Relaxed structures: amorphous Si55La26Zr19 oxynitride with 35% N

A learned potential made each cell by melting and quenching, and DFT then relaxed it at 0 K.

A cell of the glass, with its volume free (La10N22O40Si22Zr7), relaxed in r2SCAN+rVV10:
101
Lattice="11.1394 0 0 0 11.1394 0 0 0 11.1394" pbc="T T T"
O 7.808 4.625 0.023
N 9.768 9.694 0.147
O 5.63 6.955 0.241
La 0.541 1.451 0.349
O 3.182 0.95 0.627
O 0.985 3.874 0.6
O 5.3 10.111 0.833
La 5.317 4.519 0.868
O 0.667 7.835 1.046
Si 6.151 0.285 1.088
Si 2.213 7.106 1.15
N 9.074 2.691 1.255
Si 8.546 4.323 1.49
N 3.413 8.329 1.523
Si 5.014 7.554 1.608
Si 9.073 10.17 1.587
N 7.68 0.047 1.786
N 3.439 3.422 1.81
Si 3.688 1.768 1.932
Si 1.908 4.155 1.925
O 9.747 5.361 1.901
N 5.359 1.373 2.178
N 10.027 0.29 2.332
Si 8.73 1.454 2.309
N 1.953 5.849 2.321
O 7.234 4.423 2.483
O 4.687 6.166 2.457
O 6.117 8.293 2.552
O 9.025 8.832 2.552
O 2.588 1.096 3.074
O 0.803 9.944 3.082
O 1.193 3.364 3.258
La 10.985 6.748 3.277
Zr 2.711 9.68 3.498
O 8.024 1.819 3.73
Si 10.839 10.927 3.757
Zr 6.349 0.551 3.932
O 4.804 10.083 3.896
Si 1.492 1.956 4.062
O 2.192 7.937 4.076
Si 5.848 8.798 4.082
Zr 3.491 6.335 4.246
Si 8.674 8.966 4.15
N 0.167 1.102 4.627
La 6.639 3.984 4.629
O 8.809 7.384 4.568
N 7.242 9.696 4.61
O 9.955 9.835 4.72
O 4.253 4.504 4.783
N 5.291 7.49 5.023
N 5.967 1.775 5.401
O 2.479 10.366 5.382
N 2.379 2.097 5.513
N 2.121 5.831 5.724
N 8.341 4.984 5.988
Si 8.882 6.57 6.054
Si 2.561 0.593 6.243
Zr 2.915 3.936 6.195
N 10.575 6.742 6.361
Si 5.864 7.674 6.634
O 4.101 0.565 6.833
Si 0.764 5.707 6.784
O 7.588 7.402 6.83
Si 5.283 1.761 6.917
O 0.723 4.045 6.875
La 10.914 1.806 7.226
La 0.399 9.117 7.242
N 5.669 9.252 7.199
La 7.742 10.451 7.291
N 4.448 3.206 7.423
O 9.982 10.765 7.431
O 8.788 2.693 7.451
Si 8.347 4.272 7.53
O 2.659 8.346 7.537
O 1.684 0.207 7.556
O 5.083 6.699 7.687
Zr 3.958 9.826 7.912
N 6.328 1.186 8.138
O 1.395 6.046 8.317
N 6.87 4.323 8.418
Si 5.263 3.945 8.713
O 9.349 4.974 8.663
Zr 3.27 6.849 8.9
O 8.124 8.948 9.095
O 4.254 0.123 9.523
O 4.481 5.132 9.537
La 7.074 6.553 9.529
N 11.001 8.329 9.549
Si 5.468 1.196 9.561
O 10.558 2.001 9.665
O 3.898 8.654 9.678
La 8.329 2.595 9.898
O 5.178 2.781 9.973
Si 9.353 8.554 10.047
La 10.959 5.719 10.259
O 6.562 0.879 10.747
O 9.003 7.087 10.676
O 2.381 6.528 10.777
Si 0.301 9.106 11.035
Zr 3.437 10.075 11.121
N 1.428 10.286 11.077

A cell of the glass, with its volume free (La10N22O40Si21Zr8), relaxed in r2SCAN+rVV10:
101
Lattice="11.1903 0 0 0 11.1903 0 0 0 11.1903" pbc="T T T"
Zr 0.205 0.696 0.141
O 7.325 4.308 0.121
N 7.62 0.58 0.255
N 9.952 2.346 0.4
O 0.826 4.055 0.446
Si 8.738 5.148 0.365
O 6.092 9.431 0.389
N 8.25 6.769 0.475
N 11.011 7.696 0.491
O 8.876 9.359 0.46
La 5.897 6.318 0.552
Si 9.398 7.904 0.979
O 1.779 0.897 1.17
Si 8.843 1.25 1.23
La 2.955 2.892 1.28
Si 10.742 3.503 1.416
O 10.072 0.166 1.617
N 3.721 6.474 1.564
Zr 1.835 7.285 1.635
N 9.667 4.757 1.727
La 4.112 10.463 2.015
O 4.53 1.528 2.208
O 2.34 8.935 2.525
O 9.425 8.029 2.636
O 8.346 1.773 2.689
O 0.337 2.977 2.763
O 5.658 5.07 2.804
Si 4.092 5.644 3.009
O 3.033 4.378 3.05
O 1.007 6.57 3.303
O 5.769 10.567 3.736
La 6.14 1.821 3.79
O 11.06 9.943 3.775
La 10.405 1.013 3.925
La 10.186 5.588 3.865
Si 9.724 9.014 3.932
O 8.568 10.117 4.291
N 4.169 6.491 4.482
La 1.483 8.547 4.693
La 2.025 3.451 4.889
N 7.256 7.618 5.028
O 1.329 1.186 5.079
La 6.363 5.268 5.11
Zr 6.74 9.527 5.105
N 4.417 3.11 5.164
O 7.756 3.265 5.181
O 10.427 3.54 5.242
N 10.11 7.883 5.156
N 2.949 10.22 5.659
O 8.761 5.756 6.046
Si 3.591 6.432 6.01
Si 8.686 7.42 5.963
Si 9.104 3.109 6.085
Si 2.095 0.342 6.242
O 2.293 5.411 6.222
O 9.41 1.426 6.291
O 5.729 1.173 6.415
Si 4.461 2.288 6.6
N 2.893 7.747 6.803
O 4.871 6.004 7.045
Si 3.592 9.322 6.953
N 5.314 9.556 6.983
N 7.643 10.566 7.038
N 3.044 1.457 7.207
O 0.92 10.86 7.237
Si 6.006 11.06 7.36
Si 8.888 0.514 7.556
O 8.913 3.7 7.577
N 8.586 7.775 7.653
O 4.876 3.282 7.883
O 11.047 5.24 7.861
Zr 1.473 6.377 7.909
Zr 8.951 5.61 8.179
Si 8.393 9.349 8.169
N 9.787 10.386 8.261
Si 0.238 9.957 8.437
O 6.95 5.497 8.537
Si 5.475 6.115 8.566
N 0.443 8.227 8.627
N 3.234 9.774 8.569
O 8.261 1.454 8.663
O 2.323 4.329 8.669
O 5.596 0.324 8.879
Si 3.818 3.783 9.079
Zr 2.799 0.979 9.282
O 5.329 7.512 9.367
O 7.449 9.591 9.529
O 4.632 5.13 9.615
Zr 5.167 9.582 9.601
O 0.98 2.048 9.689
Zr 0.372 4.016 9.679
O 1.144 6.087 9.94
N 1.006 10.544 9.892
La 6.77 2.395 9.963
O 9.638 4.928 10.103
Si 2.461 9.656 10.087
N 3.843 2.518 10.177
Si 0.604 7.627 10.235
O 2.157 8.19 10.744
N 3.677 10.541 10.846
Si 7.553 10.112 11.172

A cell of the glass, with its volume free (La10N20O39Si20Zr7), relaxed in r2SCAN+rVV10:
96
Lattice="10.9936 0 0 0 10.9936 0 0 0 10.9936" pbc="T T T"
La 8.432 3.185 0.354
N 10.83 3.377 0.6
O 7.697 5.433 0.581
O 1.197 7.523 0.628
Zr 7.392 10.769 0.652
N 4.894 10.856 0.845
Si 5.147 1.551 0.896
O 2.31 10.195 1.012
La 3.702 4.29 1.074
O 6.177 7.341 1.064
La 0.576 0.939 1.229
N 6.784 1.715 1.337
Si 4.585 7.809 1.29
N 3.54 6.562 1.797
Si 0.002 4.467 1.868
O 1.492 5.16 1.892
O 9.978 5.757 1.86
Si 1.881 6.775 1.956
Si 3.668 10.208 2.001
O 2.062 2.346 2.158
O 8.021 9.981 2.295
O 4.505 2.21 2.38
N 4.384 8.83 2.633
O 10.567 9.756 2.827
N 9.662 1.242 2.938
O 5.516 4.674 3.08
La 7.745 6.075 3.068
N 8.149 3.639 3.184
Si 9.214 10.646 3.211
Si 3.059 1.732 3.276
O 10.849 3.718 3.342
N 3.276 0.099 3.364
Zr 6.335 2.808 3.383
O 1.375 7.295 3.412
Si 9.5 2.736 3.692
O 6.522 8.222 4.207
Zr 10.865 8.4 4.312
La 4.314 6.336 4.419
O 6.516 1.038 4.53
O 2.818 2.397 4.7
O 8.745 10.101 4.692
N 9.051 7.445 4.766
La 4.677 9.854 4.93
Si 7.874 8.694 5.018
O 9.722 2.727 5.303
La 1.066 3.705 5.588
O 6.306 5.75 5.629
O 0.456 9.424 5.798
N 5.639 3.042 5.854
O 3.247 4.54 5.932
Si 6.403 1.502 6.092
O 3.538 7.885 6.091
N 7.353 8.915 6.642
O 3.019 10.75 6.624
Si 6.251 4.48 6.651
Si 4.122 3.433 6.787
O 10.273 5.101 6.944
O 1.382 6.58 6.943
N 5.569 0.318 6.97
O 7.814 1.473 6.969
O 7.726 4.353 7.244
La 8.135 6.752 7.247
Zr 9.326 2.986 7.326
Si 2.672 7.523 7.417
La 0.825 10.854 7.433
Si 4.032 0.482 7.644
N 0.334 2.522 7.591
N 3.598 2.138 7.829
N 5.023 4.513 7.807
Si 0.089 6.182 7.865
Zr 7.363 10.444 7.887
O 10.121 7.425 8.285
O 1.997 8.709 8.343
O 9.402 10.628 8.429
O 3.532 6.678 8.49
Si 4.137 5.268 9.072
O 3.87 10.724 9.14
O 9.412 3.456 9.286
O 0.4 5.563 9.342
Si 3.284 2.55 9.523
Zr 0.581 3.48 9.542
N 2.819 4.208 9.524
O 7.451 6.899 9.565
N 6.504 10.177 9.771
O 1.842 1.842 9.993
Si 9.787 10.369 9.987
O 0.422 10.278 10.056
Si 4.896 10.041 10.274
N 5.103 5.504 10.425
Zr 2.101 8.889 10.42
N 4.526 2.373 10.626
La 9.669 6.884 10.692
O 9.072 9.145 10.748
Si 6.517 6.278 10.762
N 4.121 8.573 10.755
O 9.196 0.668 10.866

A cell of the glass, with its volume free (La10N22O40Si22Zr7), relaxed in r2SCAN+rVV10:
101
Lattice="11.1111 0 0 0 11.1111 0 0 0 11.1111" pbc="T T T"
N 6.808 0.091 0.151
Si 6.577 3.686 0.337
N 9.753 0.586 0.392
O 10.98 4.044 0.554
N 7.567 5.085 0.58
O 5.567 8.878 0.569
Si 8.178 1.137 0.682
Si 4.725 7.479 0.933
Si 2.887 10.665 1.12
N 1.834 0.863 1.341
Si 5.916 10.326 1.347
O 1.558 5.88 1.385
O 5.55 3.298 1.5
La 3.856 4.7 1.52
Si 1.812 7.751 1.555
O 2.005 9.459 1.827
Si 0.605 4.633 1.89
O 5.71 6.57 1.887
Si 7.271 5.999 1.978
O 3.427 7.485 1.961
N 4.388 10.887 2.019
La 10.859 10.353 2.328
O 8.252 1.352 2.361
N 8.266 7.296 2.445
N 1.712 3.471 2.584
O 0.5 7.783 2.588
N 7.011 10.091 2.659
Si 1.648 1.688 2.778
O 10.656 5.103 3.027
O 7.221 4.96 3.243
Si 7.782 8.691 3.348
Si 7.378 0.483 3.434
Si 4.418 0.601 3.585
O 5.932 1.298 3.578
N 0.363 1.147 3.729
Zr 10.053 7.053 3.674
O 9.347 9.134 3.676
N 3.104 1.713 3.785
Si 2.709 3.426 4.138
N 4.016 4.435 4.261
La 10.212 2.999 4.491
O 6.959 8.348 4.686
Si 7.626 4.949 4.798
O 8.023 0.437 4.911
O 9.042 5.73 5.047
O 4.453 10.936 5.036
O 7.922 3.393 5.179
N 1.532 3.443 5.351
O 10.559 7.751 5.579
O 6.525 5.615 5.772
O 1.719 6.258 5.949
La 1.692 0.841 6.048
La 6.348 1.891 6.038
Zr 4.614 5.14 6.045
O 0.007 10.355 6.001
O 4.131 7.194 6.115
O 1.975 8.74 6.071
La 5.574 9.094 6.25
Si 0.36 8.829 6.359
Si 1.442 4.722 6.452
O 10.54 1.953 6.693
Si 2.637 7.394 6.731
N 11.101 4.651 7.3
La 9.147 10.972 7.278
N 5.298 3.495 7.384
O 2.8 4.656 7.42
La 9.281 6.505 7.442
O 7.496 9.207 7.537
Si 11.038 3.033 7.83
O 0.099 8.481 7.947
N 7.465 1.301 7.985
O 2.585 10.6 8.066
O 1.476 2.469 8.226
O 4.975 5.713 8.341
N 2.754 7.451 8.45
Si 6.17 4.51 8.553
N 7.79 4.94 8.566
N 5.334 10.776 8.728
O 5.466 8.096 8.8
Zr 3.6 3.419 8.861
O 10.217 2.987 9.234
Si 4.313 7.016 9.153
Si 3.722 11.001 9.174
O 0.01 11.076 9.18
O 3.825 1.529 9.421
Zr 6.731 9.513 9.43
Zr 6.271 1.549 9.507
Zr 1.422 9.273 9.52
O 8.786 9.91 9.58
O 10.081 6.054 9.652
La 1.235 5.819 9.913
N 5.595 3.691 9.969
Zr 8.985 4.481 10.193
Si 10.053 10.538 10.337
O 2.571 3.948 10.497
La 0.838 1.978 10.593
N 3.014 10.313 10.566
N 4.227 6.576 10.753
N 7.76 2.542 10.943
O 1.656 7.812 11.009
O 11.011 9.425 11.016

A cell of the glass, with its volume free (La10N22O40Si21Zr8), relaxed in r2SCAN+rVV10:
101
Lattice="11.1264 0 0 0 11.1264 0 0 0 11.1264" pbc="T T T"
O 10.959 8.047 0.062
O 0.066 5.449 0.204
Si 9.607 0.302 0.277
Si 4.242 2.794 0.459
O 3.867 7.567 0.501
N 2.082 9.473 0.674
Zr 10.656 3.622 0.773
O 3.336 1.522 0.906
O 9.554 1.817 0.883
Si 10.593 6.711 0.992
N 8.911 6.432 1.28
O 10.312 10.503 1.372
Zr 5.273 5.97 1.479
Si 3.407 8.788 1.493
O 6.613 2.229 1.752
O 1.325 3.548 1.879
N 4.439 3.658 2.012
Zr 0.537 9.17 2.041
La 6.563 10.828 1.951
O 4.466 9.848 2.12
O 2.893 5.684 2.254
O 6.194 7.538 2.271
N 0.369 7.053 2.409
Si 2.763 4.048 2.507
N 6.834 4.827 2.54
Si 8.427 5.475 2.717
Si 6.038 3.345 2.843
O 9.69 4.385 2.845
Si 1.934 6.814 2.994
N 2.73 8.289 3.003
O 8.094 9.263 3.026
O 7.837 0.862 3.512
Si 7.223 7.969 3.483
O 0.429 9.998 3.824
O 2.522 3.624 4.049
N 8.264 6.666 3.99
La 3.472 1.391 4.252
Zr 4.372 9.313 4.284
N 5.464 0.025 4.354
N 5.846 2.706 4.409
O 1.846 6.294 4.538
La 9.382 10.682 4.493
La 0.184 4.103 4.615
Si 6.705 1.208 4.703
N 6.162 8.366 4.735
O 0.01 1.851 5.323
O 2.994 10.48 5.384
Si 9.094 6.857 5.484
N 4.473 5.435 5.624
O 10.15 8.102 5.565
Si 3.08 6.347 5.745
O 9.741 5.395 5.826
La 1.244 8.925 5.776
N 3.629 7.965 5.912
N 7.765 1.212 6.037
Zr 5.773 6.992 6.152
O 3.3 2.098 6.403
O 10.752 10.619 6.6
O 8.066 7.377 6.688
Si 10.97 1.116 6.756
La 5.278 3.609 6.802
O 1.914 5.953 6.832
O 6.788 5.359 7.454
Si 7.822 1.212 7.719
La 4.259 9.948 7.686
N 9.717 1.717 7.811
O 5.942 1.262 7.887
Si 2.663 2.068 7.889
O 5.511 7.984 7.94
N 1.067 1.443 7.973
La 8.99 4.36 8.077
O 0.026 4.804 8.18
Si 1.071 6.002 8.224
La 9.358 8.58 8.227
O 2.896 3.64 8.341
O 0.4 7.526 8.395
O 7.957 10.76 8.358
N 3.54 1.058 8.909
O 7.74 2.414 8.939
O 4.738 5.322 8.941
O 2.378 9.406 8.985
Si 10.868 1.674 9.079
Zr 6.38 6.595 9.103
Si 5.177 1.131 9.373
Si 3.311 4.79 9.456
N 2.207 6.056 9.493
O 8.521 6.316 9.498
O 7.523 8.678 9.739
Si 7.164 10.271 9.784
N 5.534 10.65 9.85
O 10.605 0.286 10.037
O 0.252 2.693 10.223
Zr 1.785 7.963 10.187
N 5.475 2.391 10.488
La 2.061 0.334 10.558
O 3.382 4.042 10.901
N 8.74 4.091 10.94
N 7.984 0.092 10.994
Zr 7.557 2.428 11.019
Si 8.177 5.686 11.033
N 6.468 5.85 11.032

A cell of the glass, with its volume free (La10N20O39Si20Zr7), relaxed in r2SCAN+rVV10:
96
Lattice="10.932 0 0 0 10.932 0 0 0 10.932" pbc="T T T"
Si 2.285 2.985 0.016
N 4.404 8.532 0.109
Zr 2.316 8.89 0.229
O 5.437 2.876 0.328
Si 7.456 9.311 0.282
N 9.144 9.627 0.436
N 9.342 1.563 0.654
N 6.945 7.806 0.914
O 4.762 6.093 1.028
N 8.89 5.911 1.117
N 0.681 10.635 1.111
O 4.213 0.595 1.165
Si 0.111 1.295 1.208
Si 5.292 7.624 1.179
Si 8.564 0.151 1.288
O 0.649 7.549 1.302
N 6.949 10.644 1.287
N 2.698 3.034 1.699
O 0.468 4.69 1.848
Zr 10.464 9.086 2.021
Si 7.853 6.889 2.071
O 2.777 9.31 2.311
Si 1.266 3.406 2.505
La 4.481 4.628 2.684
O 5.079 8.208 2.745
N 0.241 2.06 2.752
La 8.958 4.139 2.796
O 9.244 10.914 2.823
O 2.964 6.692 2.95
N 6.943 5.72 2.963
La 3.229 0.661 3.099
N 8.534 8.014 3.223
Si 3.491 8.196 3.241
Zr 0.862 6.292 3.259
O 0.535 8.285 3.736
La 6.81 9.905 3.782
O 5.569 1.206 3.972
O 1.659 4.135 3.958
N 9.99 5.819 4.093
O 8.101 2.217 4.356
Zr 9.933 1.112 4.529
N 5.977 3.923 4.616
Si 6.477 5.553 4.613
Si 8.954 7.054 4.637
O 3.458 8.84 4.733
Si 6.47 2.325 4.822
O 5.127 6.404 5.011
O 2.73 2.109 5.133
O 1.718 6.489 5.222
Si 1.518 3.164 5.332
O 0.02 2.608 5.433
O 7.705 6.245 5.513
N 10.846 10.437 5.544
O 8.277 10.847 5.54
Zr 0.705 8.318 5.761
N 9.447 8.124 5.919
O 6.291 8.787 5.921
Si 9.397 9.821 6.174
Zr 4.556 7.908 6.26
O 6.245 1.87 6.414
O 1.911 4.137 6.592
Si 1.935 5.802 6.709
O 3.451 6.159 7.192
La 3.908 2.174 7.338
N 2.063 8.888 7.291
O 4.273 10.439 7.391
N 0.729 6.6 7.58
O 1.932 0.814 7.674
O 9.062 9.908 7.789
La 7.837 7.637 7.861
Si 2.695 10.344 7.891
La 7.38 0.672 7.975
O 5.272 7.828 8.246
Si 1.425 7.828 8.534
O 5.103 3.596 8.725
O 9.512 1.652 8.827
O 8.996 6.433 9.404
O 0.25 8.592 9.415
Zr 4.874 9.551 9.388
La 0.064 10.82 9.362
La 4.215 5.937 9.524
O 5.398 0.703 9.596
O 7.007 9.414 9.611
N 2.773 10.101 9.588
O 7.398 2.458 9.717
Si 6.19 3.578 9.93
N 2.292 7.212 9.858
O 3.29 2.038 10.084
Si 8.999 2.464 10.128
N 6.737 5.116 10.116
O 2.207 4.416 10.228
O 9.342 4.034 10.342
Si 8.307 5.451 10.519
La 0.3 5.932 10.476
Si 4.647 1.459 10.842
O 0.809 2.205 10.909
